Relaxed structures from a DFT study of N on O's site in a stack of amorphous Al2O3 between Mo(110) electrodes with 6.2 more O per nm²

They can include metastable forms and reference structures, such as a clean host or a free molecule. Learned potentials proposed many of the starting structures, and made any amorphous part.

A periodic cell (Al66Mo80NO112), relaxed in r2SCAN:
259
Lattice="10.3305 0 0 -0.961 10.8722 0 -0.2995 -0.2662 28.168" pbc="T T T"
Mo 9.451 2.932 0.006
Mo 6.596 3.805 0.025
Mo 8.863 5.794 0.013
Mo 3.488 9.891 0.032
Mo 6.952 1.087 0.096
Mo 4.34 1.653 0.082
Mo 1.143 5.246 0.085
Mo 0.915 10.577 0.087
Mo 3.638 7.217 0.172
Mo 2.761 3.4 2.138
Mo -0.385 9.521 2.119
Mo 7.348 10.13 2.1
Mo 3.006 0.674 2.194
Mo 0.366 1.357 2.228
Mo 8.029 1.983 2.203
Mo 5.386 2.683 2.233
Mo 0.089 4.042 2.229
Mo 7.775 4.748 2.175
Mo 5.147 5.407 2.226
Mo 2.515 6.104 2.197
Mo -0.137 6.837 2.201
Mo 7.53 7.479 2.154
Mo 4.922 8.127 2.175
Mo 4.701 10.793 2.234
Mo 2.236 8.836 2.263
Mo 9.478 0.338 4.407
Mo 6.875 0.991 4.433
Mo 4.211 1.672 4.43
Mo 1.56 2.366 4.43
Mo 9.242 3.066 4.429
Mo 6.624 3.695 4.435
Mo 3.97 4.417 4.433
Mo 1.322 5.098 4.421
Mo 9.01 5.774 4.434
Mo 6.383 6.451 4.397
Mo 3.744 7.135 4.436
Mo 1.094 7.815 4.381
Mo 8.766 8.509 4.385
Mo 6.139 9.175 4.449
Mo 3.502 9.838 4.422
Mo 0.835 10.519 4.429
Mo 0.355 1.325 6.645
Mo 5.418 2.663 6.617
Mo 2.772 3.34 6.617
Mo 5.144 5.365 6.613
Mo -0.099 6.793 6.639
Mo 7.571 7.487 6.613
Mo -0.336 9.517 6.594
Mo 3.027 0.644 6.677
Mo 8.045 1.982 6.724
Mo 0.134 4.046 6.661
Mo 7.794 4.751 6.661
Mo 2.541 6.081 6.659
Mo 4.944 8.119 6.679
Mo 2.333 8.803 6.657
Mo 7.345 10.179 6.696
Mo 5.681 -0.057 6.78
Mo 6.594 6.4 8.612
Mo 9.19 3.119 8.734
Mo 1.369 4.992 8.715
Mo 8.903 8.615 8.749
Mo 4.126 1.576 8.824
Mo 4.012 4.312 8.831
Mo 1.282 7.939 8.82
Mo 1.497 2.291 8.867
Mo 6.371 3.503 8.898
N 7.933 4.744 8.859
Mo 9.437 6.001 8.897
Mo 0.906 10.412 8.851
Mo 9.524 0.319 8.956
Mo 6.793 0.925 9.024
Mo 3.949 7.1 8.971
Mo 6.219 8.996 8.989
Mo 3.601 9.677 8.988
O 7.436 7.668 10.111
O 2.575 1.048 10.18
O 2.257 3.799 10.212
O 0.735 6.387 10.173
O 4.996 0.37 10.27
O -0.129 2.084 10.253
O 6.967 10.52 10.302
O 4.195 5.689 10.39
O 4.643 8.521 10.515
O 6.333 4.194 10.963
Al 3.684 0.445 11.592
Al 0.12 6.82 11.738
O 7.183 1.545 11.779
Al 2.671 3.319 11.822
Al 5.147 5.203 11.811
Al 7.48 7.366 11.841
Al -0.167 2.254 12.026
Al 8.072 0.088 12.062
O 3.942 2.138 12.138
Al 7.205 3.194 12.103
O 8.824 6.275 12.104
O 0.404 8.438 12.227
O 5.835 6.806 12.297
O 9.811 0.556 12.376
O 8.948 3.503 12.442
Al 4.563 8.18 12.381
O 7.9 8.996 12.419
O 1.302 10.642 12.525
Al -0.387 10.022 12.635
O 3.665 9.956 12.627
O 3.571 4.634 12.714
O 2.978 7.378 12.708
O 1.322 2.825 12.861
O 0.791 5.65 12.851
Al 2.024 8.982 12.912
O 5.99 3.884 13.361
Al 9.497 4.919 13.413
Al 2.44 5.847 13.471
Al 4.612 2.702 13.674
O 6.541 10.603 13.779
Al 4.739 10.484 14.134
O 5.01 8.593 14.155
Al 7.726 9.36 14.164
O 5.511 1.387 14.323
O 8.093 5.401 14.421
O -0.859 9.696 14.382
O 1.705 8.673 14.601
Al 1.666 3.24 14.765
O 0 4.066 14.8
O 3.305 2.52 14.875
Al 6.701 4.365 14.943
O 2.182 5.113 15.073
O 7.376 7.955 15.101
O 7.927 3.091 15.444
O -0.232 6.981 15.457
Al 0.13 8.753 15.543
Al 8.363 6.604 15.636
O 3.661 10.496 15.617
O 5.849 5.874 15.681
Al 5.579 7.729 15.658
Al 2.806 9.047 15.935
Al 4.63 1.513 15.982
O 5.499 3.407 16.128
O 0.908 2.332 16.231
Al 0.763 5.618 16.151
Al 9.551 3.182 16.258
O 3.866 7.72 16.364
Al 7.058 2.656 16.933
O 1.341 9.316 16.862
O 6.299 9.135 17.023
O 9.184 9.14 17.043
O 6.122 1.151 17.097
O -0.486 4.736 17.155
Al 5.534 4.976 17.26
O 8.062 6.672 17.355
O 3.436 1.401 17.479
O 1.677 6.437 17.463
O 8.721 2.145 17.591
Al 1.701 1.738 17.674
Al 7.742 8.371 17.709
O 7.082 4.253 17.825
Al 3.537 6.716 17.795
O 3.82 4.845 17.929
Al 5.654 10.525 17.904
O 5.395 6.657 18.134
Al 0.176 9.596 18.074
Al 8.642 5.257 18.511
O 1.123 0.359 18.644
O 4.142 9.931 18.58
Al 4.126 0.512 18.854
O 1.641 3.011 18.934
Al 1.098 6.846 19.099
O 7.533 0.336 19.294
Al 8.451 1.955 19.327
Al 2.932 4.183 19.266
O 2.931 7.599 19.284
O -0.556 6.377 19.499
O 7.545 8.218 19.508
O 0.299 8.563 19.469
Al 6.243 6.874 19.649
O 9.225 3.798 19.706
O 7.429 5.663 19.929
O 2.144 10.363 19.907
O 5.078 1.359 19.99
O 2.013 5.503 20.052
Al 0.408 3.073 20.202
Al 3.359 9.113 20.161
O 9.944 1.446 20.333
O 7.13 2.736 20.296
Al 9.147 7.876 20.393
Al 1.478 -0.112 20.482
O 3.771 3.524 20.662
Al 6.46 0.402 20.794
O 4.895 6.637 20.763
Al 7.708 4.296 20.951
Al 3.13 6.559 20.989
Al 5.419 2.802 21.061
O 4.75 9.642 21.142
O -0.862 9.834 21.293
O 2.591 8.114 21.683
Al 9.479 0.492 21.845
O 1.976 0.837 21.834
O 1.078 3.551 21.802
O 6.082 4.379 21.875
O 6.906 10.572 21.923
O 6.015 1.518 22.218
Al 2.866 3.802 22.227
O 9.074 7.538 22.181
O 8.851 4.712 22.281
O 3.421 5.492 22.427
Al 5.303 5.912 22.426
Al 5.872 9.183 22.439
O 8.896 2.114 22.459
O 6.279 7.478 22.65
Al -0.386 3.467 22.836
Al -0.99 9.157 23.127
Al 3.008 0.888 23.206
Al 7.359 1.916 23.233
O 3.676 2.58 23.207
Al 8.921 6.142 23.279
Al 2.214 8.55 23.345
O -0.145 0.13 23.488
O 2.849 10.182 23.649
O 0.515 8.575 23.865
O 5.345 9.201 24.142
O 7.107 3.294 24.3
O 0.04 5.78 24.263
O 5.155 5.895 24.307
O 7.928 8.982 24.316
O 0.141 3.021 24.408
O 7.609 6.135 24.429
Al 6.606 7.687 24.54
O 7.373 0.824 24.611
O 2.52 7.302 24.587
Al 0.489 1.263 24.738
O 2.215 1.311 24.749
O 2.574 4.313 24.838
Al 4.158 10.278 24.927
Al 6.463 4.796 25.044
Al 3.497 5.858 25.025
Al 3.555 2.665 25.146
Al 0.704 7.257 25.191
Al 7.553 10.503 25.232
O 4.851 1.142 25.269
Al 0.837 4.449 25.341
Al 6.308 2.146 25.495
O 5.129 3.574 25.712
O 9.925 0.429 25.988
O 1.218 5.962 26.427
O 6.61 7.725 26.43
O -0.343 8.074 26.444
O 4.171 9.451 26.471
O 4.091 5.883 26.73
O 0.403 3.465 26.838
O 7.067 4.966 26.787
O 7.345 2.293 26.928
O 3.017 2.622 26.937
O 6.804 10.388 26.898
Mo 5.917 6.336 27.942
Mo 8.419 7.902 27.866
Mo 5.715 8.909 27.96
Mo 9.431 0.235 28.065
Mo 3.887 4.217 28.107
Mo 0.729 7.505 28.144
Mo 1.387 2.154 28.162

A periodic cell (Al66Mo80NO112), relaxed in r2SCAN:
259
Lattice="10.3305 0 0 -0.961 10.8722 0 -0.2995 -0.2662 28.168" pbc="T T T"
Mo 1.608 2.448 0.008
Mo 9.372 2.961 0.019
Mo 8.799 5.815 0.029
Mo 6.884 1.107 0.104
Mo 4.257 1.675 0.102
Mo 1.062 5.271 0.101
Mo 3.423 9.938 0.055
Mo 0.826 10.61 0.084
Mo 3.577 7.236 0.176
Mo -0.454 9.561 2.123
Mo 7.266 10.166 2.118
Mo 2.935 0.716 2.206
Mo 0.289 1.396 2.239
Mo 7.944 2.026 2.206
Mo 5.309 2.728 2.247
Mo 2.678 3.443 2.166
Mo 0 4.088 2.247
Mo 7.691 4.793 2.18
Mo 5.07 5.446 2.246
Mo 2.426 6.145 2.22
Mo -0.226 6.88 2.224
Mo 7.45 7.519 2.163
Mo 4.834 8.167 2.191
Mo 4.625 10.833 2.241
Mo 2.158 8.879 2.258
Mo 9.402 0.368 4.408
Mo 6.783 1.038 4.432
Mo 4.131 1.721 4.449
Mo 1.488 2.401 4.431
Mo 9.157 3.111 4.444
Mo 1.229 5.142 4.445
Mo 6.284 6.491 4.416
Mo 0.983 7.85 4.417
Mo 8.658 8.539 4.436
Mo 6.041 9.208 4.449
Mo 3.393 9.882 4.446
Mo 0.746 10.555 4.431
Mo 6.532 3.748 4.469
Mo 3.881 4.45 4.458
Mo 8.898 5.813 4.457
Mo 3.643 7.166 4.451
Mo 0.292 1.381 6.617
Mo 2.678 3.406 6.647
Mo -0.462 9.556 6.644
Mo 2.944 0.677 6.708
Mo 7.987 2.041 6.694
Mo 5.375 2.684 6.666
Mo 0.027 4.093 6.669
Mo 7.69 4.82 6.677
Mo 5.062 5.441 6.689
Mo 2.407 6.108 6.703
Mo -0.214 6.838 6.67
Mo 7.49 7.528 6.675
Mo 4.813 8.142 6.656
Mo 2.218 8.828 6.662
Mo 7.203 10.248 6.674
Mo 5.596 -0.031 6.754
Mo 9.639 0.488 8.834
Mo 4.161 1.636 8.849
Mo 9.164 3.174 8.763
Mo 3.918 4.22 8.822
Mo 6.191 6.48 8.842
Mo 0.953 7.914 8.822
Mo 8.627 8.762 8.805
Mo 0.914 10.535 8.838
Mo 1.51 2.394 8.912
Mo 6.584 3.55 8.912
Mo 1.26 5.126 8.858
Mo 8.955 5.807 8.889
Mo 5.934 8.903 8.922
Mo 3.575 7.128 9.046
Mo 3.449 9.713 8.961
Mo 6.803 1.105 9.134
N -0.686 7.481 9.97
O 7.239 10.203 10.074
O 2.593 1.137 10.221
O 4.615 5.701 10.186
O 1.744 6.627 10.245
O 4.998 0.372 10.257
O -0.108 2.17 10.274
O 2.26 3.875 10.251
O 7.462 6.112 10.312
O 4.543 8.519 10.56
O 6.287 3.883 10.945
O 7.361 1.349 11.437
Al 0.26 6.828 11.511
Al 3.766 0.442 11.627
Al 2.712 3.276 11.822
Al 5.277 5.102 11.772
Al 7.596 7.077 11.786
Al 7.251 10.699 11.86
Al -0.119 2.163 12.041
O 4.022 2.128 12.144
Al 7.269 2.969 12.071
O 9.926 0.399 12.223
O 0.585 8.427 12.208
O 5.891 6.696 12.338
O 7.732 8.804 12.257
O 9.043 6.316 12.365
Al 4.69 8.112 12.417
O 8.967 3.372 12.507
O 3.671 4.618 12.609
O 0.935 5.54 12.65
O 3.77 9.944 12.641
O 1.435 10.657 12.581
Al -0.193 9.986 12.652
O 3.11 7.361 12.787
O 1.382 2.73 12.871
Al 2.161 8.947 12.931
O 6.102 3.793 13.334
Al 9.596 4.909 13.37
Al 2.511 5.802 13.383
O 6.647 10.576 13.62
Al 4.692 2.675 13.68
Al 7.716 9.214 14.018
Al 4.856 10.457 14.101
O 5.161 8.585 14.161
O 5.62 1.357 14.289
O -0.859 9.571 14.283
O 8.176 5.308 14.464
O 1.76 8.699 14.608
Al 1.741 3.208 14.745
O 0.09 4.065 14.788
O 3.384 2.485 14.864
Al 6.79 4.298 14.928
O 2.267 5.081 15.004
O 7.447 7.902 15.111
O 8.004 3.001 15.435
O -0.15 6.943 15.442
Al 0.171 8.719 15.516
Al 8.448 6.553 15.617
O 3.754 10.473 15.593
O 5.89 5.816 15.657
Al 5.648 7.678 15.667
Al 2.867 9.044 15.939
Al 4.713 1.472 15.97
O 5.572 3.347 16.105
Al 0.837 5.569 16.104
O 0.972 2.297 16.204
Al 9.618 3.151 16.241
O 3.922 7.702 16.348
Al 7.136 2.606 16.928
O 1.401 9.293 16.864
O 6.348 9.095 17.028
O 9.249 9.116 17.008
O 6.19 1.109 17.097
O -0.416 4.697 17.143
Al 5.589 4.929 17.23
O 8.132 6.634 17.339
O 1.741 6.385 17.439
O 3.49 1.365 17.459
O 8.796 2.112 17.6
Al 1.754 1.705 17.654
Al 7.809 8.336 17.671
O 7.142 4.215 17.801
Al 3.588 6.683 17.77
O 3.879 4.8 17.911
Al 5.707 10.482 17.912
O 5.444 6.618 18.106
Al 0.226 9.568 18.063
Al 8.696 5.221 18.488
O 1.155 0.337 18.625
O 4.184 9.905 18.586
Al 4.165 0.486 18.845
O 1.692 2.974 18.924
Al 1.141 6.807 19.068
Al 2.982 4.151 19.247
O 7.577 0.311 19.305
Al 8.502 1.929 19.329
O 2.974 7.572 19.27
O 0.33 8.518 19.447
O -0.504 6.328 19.496
O 7.597 8.187 19.477
Al 6.287 6.849 19.62
O 9.269 3.767 19.708
O 7.472 5.637 19.906
O 2.164 10.348 19.898
O 5.117 1.344 19.973
O 2.063 5.47 20.03
Al 0.459 3.054 20.192
Al 3.38 9.094 20.157
O -0.326 1.419 20.341
O 7.171 2.719 20.288
Al 9.186 7.831 20.371
Al 1.495 -0.09 20.473
O 3.808 3.498 20.657
O 4.941 6.622 20.748
Al 6.487 0.386 20.792
Al 7.749 4.281 20.938
Al 5.461 2.79 21.036
Al 3.17 6.54 20.964
O 4.759 9.638 21.156
O -0.823 9.825 21.292
O 2.614 8.087 21.677
Al 9.502 0.477 21.846
O 2.016 0.844 21.83
O 1.111 3.543 21.797
O 6.117 4.37 21.862
O 6.927 10.557 21.931
O 6.036 1.516 22.21
Al 2.898 3.784 22.212
O 9.073 7.522 22.171
O 8.876 4.7 22.283
O 8.918 2.107 22.448
O 3.452 5.475 22.411
Al 5.322 5.898 22.421
Al 5.874 9.187 22.46
O 6.262 7.479 22.679
Al -0.354 3.455 22.825
Al -0.987 9.145 23.115
Al 3.016 0.883 23.223
Al 7.378 1.933 23.222
O 3.677 2.58 23.24
Al 8.921 6.132 23.281
Al 2.208 8.526 23.334
O -0.125 0.119 23.487
O 2.837 10.16 23.66
O 0.51 8.558 23.864
O 5.357 9.223 24.173
O 7.099 3.303 24.297
O 0.032 5.778 24.277
O 5.149 5.877 24.317
O 7.929 8.977 24.317
O 0.15 3.011 24.41
O 7.609 6.132 24.438
O 7.397 0.85 24.604
O 2.51 7.29 24.593
Al 6.607 7.685 24.552
Al 0.484 1.248 24.748
O 2.213 1.298 24.768
O 2.562 4.319 24.867
Al 3.493 5.855 25.033
Al 4.124 10.252 24.953
Al 6.455 4.795 25.051
Al 3.538 2.669 25.168
Al 0.686 7.26 25.202
Al 7.529 10.494 25.231
O 4.851 1.122 25.284
Al 0.82 4.45 25.351
Al 6.304 2.136 25.475
O 5.129 3.558 25.737
O 9.906 0.412 25.996
O 6.578 7.738 26.445
O -0.389 8.075 26.449
O 1.181 5.975 26.453
O 4.109 9.414 26.492
O 0.33 3.493 26.849
O 7.02 4.992 26.803
O 4.053 5.889 26.751
O 7.292 2.312 26.939
O 6.743 10.409 26.892
O 2.962 2.645 26.954
Mo 8.364 7.932 27.88
Mo 5.865 6.361 27.963
Mo 5.663 8.93 27.969
Mo 9.359 0.26 28.066
Mo 6.189 3.553 28.161
Mo 3.78 4.25 28.162
Mo 0.672 7.535 28.156

A periodic cell (Al66Mo80O113), relaxed in r2SCAN:
259
Lattice="10.3305 0 0 -0.961 10.8722 0 -0.2995 -0.2662 28.168" pbc="T T T"
Mo 1.645 2.398 -0.001
Mo 9.41 2.913 0.015
Mo 6.541 3.789 0.029
Mo 8.826 5.773 0.023
Mo 6.916 1.064 0.111
Mo 4.285 1.626 0.102
Mo 1.098 5.229 0.1
Mo 3.454 9.866 0.054
Mo 0.867 10.555 0.099
Mo 3.6 7.189 0.187
Mo -0.424 9.503 2.127
Mo 7.301 10.107 2.12
Mo 2.975 0.655 2.202
Mo 0.326 1.335 2.242
Mo 7.982 1.959 2.208
Mo 2.716 3.384 2.156
Mo 0.044 4.019 2.238
Mo 7.73 4.727 2.185
Mo 5.104 5.393 2.247
Mo 2.47 6.084 2.219
Mo -0.188 6.82 2.223
Mo 7.485 7.463 2.167
Mo 4.876 8.109 2.197
Mo 4.658 10.77 2.248
Mo 5.344 2.667 2.252
Mo 2.191 8.816 2.28
Mo 9.437 0.306 4.412
Mo 6.828 0.967 4.446
Mo 1.524 2.327 4.434
Mo 9.195 3.036 4.443
Mo 1.274 5.067 4.441
Mo 8.939 5.75 4.443
Mo 6.319 6.424 4.413
Mo 1.036 7.782 4.409
Mo 8.693 8.478 4.431
Mo 0.779 10.482 4.446
Mo 4.161 1.652 4.455
Mo 6.568 3.683 4.457
Mo 3.922 4.388 4.457
Mo 3.685 7.109 4.467
Mo 6.077 9.141 4.468
Mo 3.444 9.812 4.457
Mo 0.314 1.289 6.647
Mo 0.085 3.991 6.64
Mo 7.743 4.703 6.64
Mo -0.178 6.74 6.641
Mo -0.398 9.473 6.597
Mo 2.974 0.614 6.702
Mo 8.013 1.961 6.702
Mo 5.393 2.64 6.653
Mo 2.72 3.336 6.659
Mo 5.109 5.369 6.676
Mo 2.47 6.035 6.69
Mo 7.513 7.447 6.684
Mo 4.895 8.069 6.734
Mo 2.262 8.775 6.674
Mo 7.272 10.169 6.724
Mo 4.669 10.793 6.782
Mo 9.088 5.628 8.746
Mo 4.156 1.624 8.839
Mo 9.211 3.078 8.759
Mo 4.057 4.214 8.832
Mo 1.339 5.039 8.823
Mo 1.085 7.832 8.8
Mo 8.699 8.485 8.803
Mo 0.836 10.453 8.838
Mo 9.502 0.152 8.883
Mo 1.488 2.3 8.88
Mo 6.665 3.596 8.898
Mo 6.318 6.215 8.878
Mo 6.043 8.928 8.998
Mo 3.501 9.675 8.966
Mo 6.754 0.974 9.056
Mo 3.633 7.115 9.064
O -0.574 7.236 9.963
O 2.569 1.061 10.171
O 2.32 3.816 10.206
O 4.614 5.721 10.242
O 7.228 7.685 10.156
O 4.963 0.366 10.261
O -0.067 2.203 10.306
O 1.777 6.549 10.258
O 6.906 10.505 10.273
O 4.517 8.523 10.538
O 6.587 4.362 10.937
Al 0.268 6.771 11.491
Al 3.671 0.45 11.601
O 7.182 1.623 11.673
Al 2.718 3.352 11.827
Al 5.29 5.23 11.847
Al 7.596 7.337 11.861
Al 8.084 0.175 11.989
O 3.975 2.147 12.13
Al -0.086 2.255 12.065
Al 7.329 3.254 12.08
O 8.927 6.241 12.137
O 0.482 8.366 12.201
O 9.832 0.549 12.321
O 5.91 6.853 12.355
Al 4.604 8.204 12.415
O 8.088 8.967 12.388
O 9.028 3.477 12.531
O 1.284 10.612 12.464
O 3.652 4.698 12.611
Al -0.413 9.92 12.565
O 3.677 9.996 12.641
O 0.883 5.599 12.706
O 3.048 7.408 12.747
O 1.402 2.828 12.896
Al 2.037 8.973 12.899
O 6.042 3.916 13.306
Al 9.57 4.99 13.379
Al 2.485 5.864 13.404
Al 4.689 2.695 13.649
O 6.561 10.579 13.651
Al 7.777 9.378 14.109
Al 4.762 10.502 14.115
O 5.034 8.636 14.178
O 5.599 1.408 14.318
O 8.139 5.419 14.422
O -0.82 9.722 14.366
O 1.742 8.715 14.597
Al 1.736 3.282 14.758
O 0.073 4.156 14.816
O 3.381 2.553 14.857
Al 6.754 4.391 14.926
O 2.255 5.152 15.021
O 7.405 7.99 15.07
O 7.982 3.109 15.43
O -0.193 7.008 15.434
Al 0.169 8.78 15.52
Al 8.4 6.642 15.613
O 3.69 10.539 15.608
O 5.882 5.899 15.667
Al 5.615 7.758 15.66
Al 2.844 9.079 15.924
Al 4.68 1.543 15.975
O 5.555 3.429 16.101
Al 0.799 5.631 16.108
O 0.96 2.37 16.214
Al 9.6 3.225 16.249
O 3.901 7.754 16.369
Al 7.111 2.679 16.918
O 1.378 9.335 16.857
O 6.332 9.153 17.017
O 9.212 9.159 17.033
O 6.168 1.176 17.092
O -0.445 4.765 17.161
Al 5.572 4.996 17.243
O 8.092 6.697 17.335
O 1.71 6.445 17.442
O 3.474 1.427 17.471
O 8.767 2.169 17.585
Al 1.735 1.755 17.662
Al 7.774 8.39 17.706
O 7.12 4.276 17.811
Al 3.563 6.729 17.779
O 3.856 4.853 17.916
Al 5.686 10.543 17.899
O 5.422 6.67 18.127
Al 0.203 9.615 18.055
Al 8.675 5.283 18.499
O 1.155 0.376 18.634
O 4.176 9.947 18.576
Al 4.154 0.527 18.845
O 1.67 3.02 18.928
Al 1.125 6.86 19.079
O 7.561 0.349 19.294
Al 8.478 1.969 19.319
Al 2.962 4.193 19.253
O 2.953 7.609 19.277
O -0.532 6.415 19.492
O 7.565 8.235 19.503
O 0.327 8.602 19.468
Al 6.266 6.888 19.643
O 9.257 3.819 19.707
O 7.456 5.681 19.921
O 2.179 10.378 19.902
O 5.109 1.37 19.98
O 2.037 5.509 20.038
Al 0.434 3.075 20.192
Al 3.384 9.123 20.151
O 9.961 1.452 20.327
O 7.156 2.758 20.281
Al 9.169 7.911 20.398
Al 1.499 -0.146 20.466
O 3.796 3.528 20.655
Al 6.481 0.406 20.791
O 4.914 6.645 20.759
Al 7.737 4.312 20.938
Al 5.452 2.815 21.043
Al 3.147 6.564 20.982
O 4.761 9.651 21.149
O -0.862 9.817 21.285
O 2.598 8.112 21.685
Al 9.499 0.489 21.836
O 1.969 0.8 21.835
O 1.101 3.546 21.798
O 6.105 4.391 21.87
O 6.919 10.574 21.929
O 6.038 1.535 22.208
Al 2.887 3.796 22.216
O 9.07 7.536 22.187
O 8.87 4.709 22.283
O 3.437 5.489 22.423
Al 5.312 5.916 22.423
O 8.918 2.11 22.458
Al 5.875 9.195 22.456
O 6.271 7.487 22.666
Al -0.364 3.463 22.829
Al -0.998 9.148 23.138
Al 2.992 0.872 23.211
Al 7.38 1.924 23.229
O 3.663 2.564 23.215
Al 8.922 6.137 23.283
Al 2.204 8.533 23.348
O -0.14 0.115 23.486
O 2.835 10.166 23.663
O 0.506 8.561 23.879
O 5.347 9.213 24.163
O 7.117 3.294 24.305
O 0.035 5.771 24.274
O 5.154 5.899 24.318
O 7.92 8.973 24.329
O 0.142 3.01 24.41
O 7.608 6.127 24.434
Al 6.597 7.674 24.549
O 7.379 0.833 24.608
O 2.511 7.287 24.599
Al 0.475 1.248 24.744
O 2.204 1.295 24.759
O 2.564 4.306 24.854
Al 4.131 10.256 24.949
Al 6.457 4.787 25.044
Al 3.494 5.845 25.032
Al 3.541 2.654 25.153
Al 0.693 7.245 25.205
Al 7.526 10.49 25.237
O 4.846 1.12 25.293
Al 0.826 4.436 25.35
Al 6.3 2.137 25.48
O 5.117 3.558 25.691
O 9.9 0.415 25.993
O 1.192 5.948 26.448
O 6.588 7.707 26.443
O -0.367 8.053 26.461
O 4.136 9.419 26.489
O 4.066 5.858 26.749
O 0.369 3.452 26.847
O 7.034 4.952 26.798
O 7.297 2.276 26.943
O 6.767 10.376 26.902
O 2.991 2.608 26.95
Mo 8.383 7.88 27.877
Mo 5.884 6.319 27.957
Mo 5.687 8.891 27.972
Mo 9.392 0.218 28.069
Mo 3.837 4.197 28.136
Mo 0.7 7.488 28.161
